Relaxed crystal structures

SnMo2O7 (Cmmm), relaxed in r2SCAN+rVV10:
{"group": "Cmmm", "cell": {"a": 5.769, "b": 12.171, "c": 3.788}, "sites": [["Sn", "2a", 0, 0, 0], ["Mo", "4i", 0, 0.2701, 0], ["O", "2d", 0, 0, 0.5], ["O", "4j", 0, 0.2698, 0.5], ["O", "8p", 0.2259, 0.1391, 0]]}

SnMo2O7 (C2/c), relaxed in r2SCAN+rVV10:
{"group": "C2/c", "cell": {"a": 17.864, "b": 4.778, "c": 5.474, "beta": 93.1}, "sites": [["Sn", "4c", 0.25, 0.25, 0], ["Mo", "8f", 0.4012, 0.2488, 0.7003], ["O", "8f", 0.2934, 0.583, 0.1964], ["O", "8f", 0.3555, 0.053, -0.0019], ["O", "8f", 0.4219, 0.538, 0.9346], ["O", "4e", 0.5, 0.1256, 0.75]]}

SnMo2O7 (P2/c), relaxed in r2SCAN+rVV10:
{"group": "P2/c", "cell": {"a": 9.331, "b": 5.02, "c": 5.535, "beta": 85.03}, "sites": [["Sn", "2e", 0, 0.2838, 0.25], ["Mo", "4g", 0.3137, 0.2458, 0.8807], ["O", "4g", 0.1291, 0.396, 0.8789], ["O", "4g", 0.2577, 0.048, 0.5366], ["O", "4g", 0.3646, 0.4375, 0.1197], ["O", "2f", 0.5, 0.1391, 0.75]]}

SnMo2O7 (P21/c), relaxed in r2SCAN+rVV10:
{"group": "P2_1/c", "cell": {"a": 17.813, "b": 4.785, "c": 5.471, "beta": 93.05}, "sites": [["Mo", "4e", 0.075, -0.0023, 0.8466], ["Mo", "4e", 0.273, -0.0013, 0.9474], ["Sn", "4e", 0.4248, 0.003, 0.6472], ["O", "4e", 0.0309, 0.6859, 0.664], ["O", "4e", 0.0963, 0.2915, 0.0837], ["O", "4e", 0.1745, 0.8741, 0.8989], ["O", "4e", 0.2525, 0.2878, 0.7143], ["O", "4e", 0.319, 0.6971, 0.149], ["O", "4e", 0.3811, 0.1673, 0.9515], ["O", "4e", 0.4686, 0.6769, 0.8481]]}

SnMo2O7 (P21/c), relaxed in r2SCAN+rVV10:
{"group": "P2_1/c", "cell": {"a": 35.108, "b": 4.875, "c": 5.49, "beta": 92.08}, "sites": [["Mo", "4e", 0.0315, 0.0093, 0.9053], ["Mo", "4e", 0.1066, 0, 0.5948], ["Mo", "4e", 0.2084, -0.0009, 0.6767], ["Mo", "4e", 0.3105, 0.0002, 0.7784], ["Sn", "4e", 0.3866, -0.0024, 0.4573], ["Sn", "4e", 0.4622, 0.0002, 0.1525], ["O", "4e", 0.016, 0.7968, 0.1926], ["O", "4e", 0.0518, 0.3189, 0.0964], ["O", "4e", 0.0841, 0.6877, 0.4121], ["O", "4e", 0.1155, 0.2997, 0.8239], ["O", "4e", 0.1546, 0.8854, 0.6487], ["O", "4e", 0.1981, 0.285, 0.4585], ["O", "4e", 0.2195, 0.715, 0.8997], ["O", "4e", 0.2635, 0.1169, 0.7132], ["O", "4e", 0.3017, 0.6994, 0.5476], ["O", "4e", 0.3332, 0.3067, 0.9675], ["O", "4e", 0.3654, 0.8354, 0.7666], ["O", "4e", 0.4086, 0.3213, 0.657], ["O", "4e", 0.4401, 0.6789, 0.9536], ["O", "4e", 0.4845, 0.3195, 0.3528]]}

SnMo2O7 (Pnma), relaxed in r2SCAN+rVV10:
{"group": "Pnma", "cell": {"a": 5.468, "b": 17.89, "c": 4.776}, "sites": [["Sn", "4a", 0, 0, 0], ["Mo", "8d", 0.6784, 0.151, -0.0009], ["O", "8d", 0.1879, 0.0432, 0.3335], ["O", "8d", 0.9809, 0.1055, 0.8037], ["O", "8d", 0.905, 0.1715, 0.2876], ["O", "4c", 0.6928, 0.25, 0.8776]]}

SnMo2O7 (P21/c), relaxed in r2SCAN+rVV10:
{"group": "P2_1/c", "cell": {"a": 35.121, "b": 4.783, "c": 5.574, "beta": 89.99}, "sites": [["Mo", "4e", 0.0373, 0.9904, 0.8455], ["Mo", "4e", 0.1013, 0.0126, 0.6466], ["Mo", "4e", 0.1798, 0.9927, 0.3398], ["Mo", "4e", 0.3081, 0.0089, 0.8205], ["Sn", "4e", 0.3863, -0.0056, 0.477], ["Sn", "4e", 0.462, 0.0015, 0.1585], ["O", "4e", 0.0145, 0.6967, 0.646], ["O", "4e", 0.0535, 0.2181, 0.5688], ["O", "4e", 0.0836, 0.7805, 0.9228], ["O", "4e", 0.1206, 0.3008, 0.8481], ["O", "4e", 0.1523, 0.8001, 0.6314], ["O", "4e", 0.1873, 0.2856, 0.5689], ["O", "4e", 0.2213, 0.8274, 0.3621], ["O", "4e", 0.2674, 0.176, 0.7572], ["O", "4e", 0.297, 0.7168, 0.5623], ["O", "4e", 0.3338, 0.2049, 0.5005], ["O", "4e", 0.3632, 0.6784, 0.2757], ["O", "4e", 0.4087, 0.3138, 0.6789], ["O", "4e", 0.4394, 0.6868, 0.9568], ["O", "4e", 0.4849, 0.3137, 0.3604]]}

SnMo2O7 (P21/c), relaxed in r2SCAN+rVV10:
{"group": "P2_1/c", "cell": {"a": 35.541, "b": 4.794, "c": 5.473, "beta": 92.97}, "sites": [["Mo", "4e", 0.0375, 0.9987, 0.8477], ["Mo", "4e", 0.1366, 0.9986, 0.9507], ["Mo", "4e", 0.2117, 0.0018, 0.6437], ["Mo", "4e", 0.3109, 0.0007, 0.7438], ["Sn", "4e", 0.3869, 0.9974, 0.4424], ["Sn", "4e", 0.4623, 0.0004, 0.1473], ["O", "4e", 0.0157, 0.6866, 0.6648], ["O", "4e", 0.048, 0.2927, 0.0818], ["O", "4e", 0.0871, 0.8748, 0.8991], ["O", "4e", 0.1262, 0.2926, 0.7163], ["O", "4e", 0.1585, 0.6865, 0.1328], ["O", "4e", 0.1899, 0.3147, 0.4618], ["O", "4e", 0.2223, 0.7083, 0.8809], ["O", "4e", 0.2615, 0.1246, 0.696], ["O", "4e", 0.3006, 0.7128, 0.5104], ["O", "4e", 0.3339, 0.3029, 0.9444], ["O", "4e", 0.365, 0.8322, 0.7467], ["O", "4e", 0.409, 0.321, 0.6448], ["O", "4e", 0.44, 0.6796, 0.9453], ["O", "4e", 0.4847, 0.3194, 0.3505]]}

SnMo2O7 (Pnna), relaxed in r2SCAN+rVV10:
{"group": "Pnna", "cell": {"a": 5.57, "b": 17.85, "c": 4.657}, "sites": [["Sn", "4d", 0.5507, 0.25, 0.25], ["Mo", "8e", 0.2341, 0.4019, 0.2506], ["O", "8e", 0.768, 0.2997, 0.5365], ["O", "8e", 0.5124, 0.3513, 0.023], ["O", "8e", 0.4834, 0.4265, 0.5125], ["O", "4c", 0.25, 0, 0.3905]]}
